Relaxed crystal structures

La6AsS5 (C2/m), relaxed in PBEsol:
{"group": "C2/m", "cell": {"a": 7.176, "b": 12.429, "c": 7.177, "beta": 109.5}, "sites": [["La", "4i", 0.2471, 0, 0.7526], ["La", "8j", 0.2529, 0.3315, 0.7534], ["S", "2a", 0, 0, 0], ["S", "4g", 0, 0.3354, 0], ["S", "4h", 0, 0.1671, 0.5], ["As", "2d", 0, 0.5, 0.5]]}

SrScS2 (R-3m), relaxed in r2SCAN:
{"group": "R-3m", "cell": {"a": 3.903, "c": 19.815}, "sites": [["Sr", "3a", 0, 0, 0], ["Sc", "3b", 0, 0, 0.5], ["S", "6c", 0, 0, 0.2387]]}

Ac6AsS5 (C2/m), relaxed in r2SCAN:
{"group": "C2/m", "cell": {"a": 7.549, "b": 13.058, "c": 7.542, "beta": 109.42}, "sites": [["Ac", "4i", 0.248, 0, 0.7514], ["Ac", "8j", 0.252, 0.3324, 0.7525], ["S", "2a", 0, 0, 0], ["S", "4g", 0, 0.3356, 0], ["S", "4h", 0, 0.1671, 0.5], ["As", "2d", 0, 0.5, 0.5]]}

Ac2AsS (R-3m), relaxed in r2SCAN:
{"group": "R-3m", "cell": {"a": 4.455, "c": 21.58}, "sites": [["As", "3a", 0, 0, 0], ["S", "3b", 0, 0, 0.5], ["Ac", "6c", 0, 0, 0.2498]]}

Ca5ScS6 (P-3m1), relaxed in r2SCAN:
{"group": "P-3m1", "cell": {"a": 3.95, "c": 19.517}, "sites": [["Sc", "1a", 0, 0, 0], ["S", "2d", "1/3", "2/3", 0.0735], ["Ca", "2d", "1/3", "2/3", 0.8401], ["S", "2c", 0, 0, 0.244], ["Ca", "2d", "1/3", "2/3", 0.3295], ["S", "2d", "1/3", "2/3", 0.5853], ["Ca", "1b", 0, 0, 0.5]]}

Ac6AsS5 (P4/mmm), relaxed in r2SCAN:
{"group": "P4/mmm", "cell": {"a": 4.36, "c": 18.454}, "sites": [["As", "1a", 0, 0, 0], ["Ac", "1c", 0.5, 0.5, 0], ["Ac", "2g", 0, 0, 0.1697], ["S", "2h", 0.5, 0.5, 0.169], ["S", "2g", 0, 0, 0.3352], ["Ac", "2h", 0.5, 0.5, 0.3357], ["Ac", "1b", 0, 0, 0.5], ["S", "1d", 0.5, 0.5, 0.5]]}

Ac3AsS2 (I4/mmm), relaxed in r2SCAN:
{"group": "I4/mmm", "cell": {"a": 4.402, "c": 18.637}, "sites": [["As", "2a", 0, 0, 0], ["Ac", "2b", 0, 0, 0.5], ["Ac", "4e", 0, 0, 0.1674], ["S", "4e", 0, 0, 0.333]]}

La3AsS2 (I4/mmm), relaxed in r2SCAN:
{"group": "I4/mmm", "cell": {"a": 4.245, "c": 17.971}, "sites": [["As", "2a", 0, 0, 0], ["La", "2b", 0, 0, 0.5], ["La", "4e", 0, 0, 0.1674], ["S", "4e", 0, 0, 0.3327]]}

Ac6AsS5 (P-3m1), relaxed in r2SCAN:
{"group": "P-3m1", "cell": {"a": 4.365, "c": 21.226}, "sites": [["As", "1a", 0, 0, 0], ["Ac", "2d", "1/3", "2/3", 0.0867], ["S", "2d", "1/3", "2/3", 0.8269], ["Ac", "2c", 0, 0, 0.2556], ["S", "2d", "1/3", "2/3", 0.3366], ["Ac", "2d", "1/3", "2/3", 0.5817], ["S", "1b", 0, 0, 0.5]]}

Ac6AsS5 (P63/mmc), relaxed in r2SCAN:
{"group": "P6_3/mmc", "cell": {"a": 4.351, "c": 42.883}, "sites": [["As", "2b", 0, 0, 0.25], ["Ac", "4f", "1/3", "2/3", 0.2046], ["S", "4f", "1/3", "2/3", 0.8373], ["Ac", "4e", 0, 0, 0.1222], ["S", "4f", "1/3", "2/3", 0.0812], ["Ac", "4f", "1/3", "2/3", 0.9597], ["S", "2a", 0, 0, 0]]}
